Relaxed surfaces of SbCa2Na3O6 (Fddd)

Miller indices refer to the conventional cell with roughly a = 6.6 Å, b = 9.6 Å, c = 19.6 Å. A slab's termination, or an adsorbate's site, needn't be the most stable one. Unless it was free, the lattice is the bulk crystal's, which may come from another functional.

A (103) slab (20 Ca, 30 Na, 60 O and 10 Sb atoms), relaxed in r2SCAN:
120
Lattice="9.4872 0 0 0 13.9485 0 0 0 24.898" pbc="T T F"
Na 8.341 6.914 7.615
Na 5.89 13.889 7.615
Na 8.262 2.263 7.728
Na 0.985 4.645 7.733
O 3.983 4.588 7.703
Ca 3.462 6.871 7.745
O 1.234 6.965 7.659
Na 5.969 9.237 7.728
O 0.761 11.562 7.703
Na 3.759 11.619 7.733
Ca 1.282 13.845 7.745
O 3.509 13.939 7.659
Ca 3.573 2.226 7.792
O 5.898 2.609 7.792
O 7.884 4.597 7.798
O 5.895 6.558 7.82
Ca 1.171 9.201 7.792
O 8.332 9.583 7.792
O 6.347 11.572 7.798
O 8.336 13.532 7.82
Sb 5.935 4.572 8.015
Sb 8.296 11.546 8.015
O 1.209 2.249 8.065
O 3.535 9.223 8.065
O 5.925 4.591 9.976
Na 1.165 6.871 10.03
O 8.306 11.565 9.976
Na 3.578 13.845 10.03
O 1.153 0.216 10.069
Na 5.88 2.206 10.137
Sb 1.196 2.258 10.089
O 3.218 2.288 10.088
O 8.658 2.267 10.101
O 1.155 4.288 10.134
Ca 8.33 4.556 10.115
O 3.591 7.19 10.069
Sb 3.547 9.232 10.089
O 5.573 9.241 10.101
Na 8.351 9.18 10.137
O 1.526 9.262 10.088
O 3.589 11.262 10.134
Ca 5.901 11.53 10.115
Ca 8.299 0.008 10.171
Na 3.498 4.639 10.153
Ca 5.931 6.982 10.171
Na 1.246 11.614 10.153
O 8.26 6.873 10.43
O 5.971 13.848 10.43
O 1.223 2.252 12.127
O 3.521 9.226 12.127
Ca 3.553 2.198 12.397
Na 5.921 4.515 12.414
O 8.332 4.846 12.435
O 0.831 6.884 12.449
Na 3.548 6.884 12.449
O 6.275 6.884 12.449
Sb 8.299 6.884 12.449
Ca 1.19 9.172 12.397
Na 8.309 11.489 12.414
O 5.899 11.821 12.435
Na 1.195 13.858 12.449
O 3.912 13.858 12.449
Sb 5.932 13.858 12.449
O 7.955 13.858 12.449
O 5.899 1.948 12.463
Na 8.309 2.279 12.484
Ca 1.19 4.596 12.501
O 8.332 8.922 12.463
Na 5.921 9.253 12.484
Ca 3.553 11.57 12.501
O 3.521 4.542 12.771
O 1.223 11.516 12.771
O 8.26 6.895 14.468
O 5.971 13.869 14.468
Na 1.246 2.155 14.745
Ca 5.931 6.786 14.727
Na 3.498 9.129 14.745
Ca 8.299 13.76 14.727
Ca 5.901 2.239 14.783
O 3.589 2.506 14.764
O 1.526 4.506 14.81
Sb 3.547 4.536 14.809
O 5.573 4.527 14.797
Na 8.351 4.588 14.761
O 3.591 6.578 14.829
Ca 8.33 9.213 14.783
O 1.155 9.48 14.764
Sb 1.196 11.51 14.809
O 3.218 11.48 14.81
O 8.658 11.501 14.797
Na 5.88 11.563 14.761
O 1.153 13.553 14.829
O 8.306 2.203 14.922
Na 1.165 6.897 14.868
O 5.925 9.178 14.922
Na 3.578 13.872 14.868
O 3.535 4.545 16.833
O 1.209 11.52 16.833
Sb 8.296 2.222 16.883
Sb 5.935 9.197 16.883
O 8.336 0.236 17.078
O 6.347 2.197 17.1
O 8.332 4.185 17.106
Ca 1.171 4.568 17.106
O 5.895 7.21 17.078
O 7.884 9.171 17.1
O 5.898 11.16 17.106
Ca 3.573 11.542 17.106
Na 3.759 2.15 17.165
O 0.761 2.206 17.195
Na 5.969 4.531 17.17
O 1.234 6.804 17.239
Ca 3.462 6.898 17.154
Na 0.985 9.124 17.165
O 3.983 9.18 17.195
Na 8.262 11.506 17.17
O 3.509 13.778 17.239
Ca 1.282 13.872 17.154
Na 8.341 6.854 17.283
Na 5.89 13.828 17.283

A (010) slab (12 Ca, 18 Na, 36 O and 6 Sb atoms), relaxed in r2SCAN:
72
Lattice="6.6036 0 0 -3.3018 9.8205 0 0 0 27.5896" pbc="T T F"
Na -0.825 2.455 7.623
O 0.825 7.365 7.683
O 3.839 1.054 7.813
O 1.114 3.856 7.813
Ca 2.414 5.84 7.803
Ca -0.763 8.891 7.803
O 1.077 1.05 7.878
O 3.876 3.86 7.878
Na -0.772 5.694 7.864
Na 2.423 9.036 7.864
Sb 2.476 2.455 8.077
O -2.476 7.365 8.181
O 2.476 2.455 10.031
Na 0.825 7.365 10.099
Ca 0.787 0.846 10.243
Ca 4.165 4.064 10.243
O 2.707 5.906 10.156
Sb -2.476 7.365 10.198
O -1.056 8.824 10.156
Na 4.137 0.726 10.26
Na 0.815 4.184 10.26
O -1.046 5.913 10.25
O 2.696 8.817 10.25
O -0.825 2.455 10.597
O -2.476 7.365 12.212
O 0.603 1.002 12.584
O 4.349 1.004 12.632
Sb -0.825 2.455 12.61
Na 2.476 2.455 12.551
O 0.603 3.907 12.632
O 4.35 3.909 12.584
Na 2.476 5.674 12.598
Ca -0.825 5.797 12.61
Ca 2.476 8.934 12.61
Na -0.825 9.056 12.598
O 0.825 7.365 12.97
O -0.825 2.455 14.62
Na 0.825 0.764 14.992
Ca 4.127 0.886 14.98
Ca 0.825 4.024 14.98
Na 4.128 4.146 14.992
O -0.603 5.914 14.957
O 2.254 5.912 15.005
Na -2.476 7.365 15.039
Sb 0.825 7.365 14.98
O -0.603 8.819 15.005
O 2.254 8.817 14.957
O 2.476 2.455 15.377
O 0.825 7.365 16.992
O 3.907 1.003 17.339
O 1.046 3.907 17.339
Na -0.815 5.636 17.329
Ca 2.438 5.756 17.347
Ca -0.787 8.975 17.347
Na 2.466 9.094 17.329
O 1.056 0.996 17.434
Sb 2.476 2.455 17.392
O 3.896 3.914 17.434
Na -0.825 2.455 17.49
O -2.476 7.365 17.559
O 2.476 2.455 19.409
Sb -2.476 7.365 19.513
Na 4.18 0.784 19.726
Na 0.772 4.126 19.726
O 2.728 5.96 19.712
O -1.077 8.77 19.712
Ca 0.763 0.93 19.787
Ca 4.19 3.981 19.787
O -1.114 5.964 19.776
O 2.765 8.766 19.776
O -0.825 2.455 19.906
Na 0.825 7.365 19.966
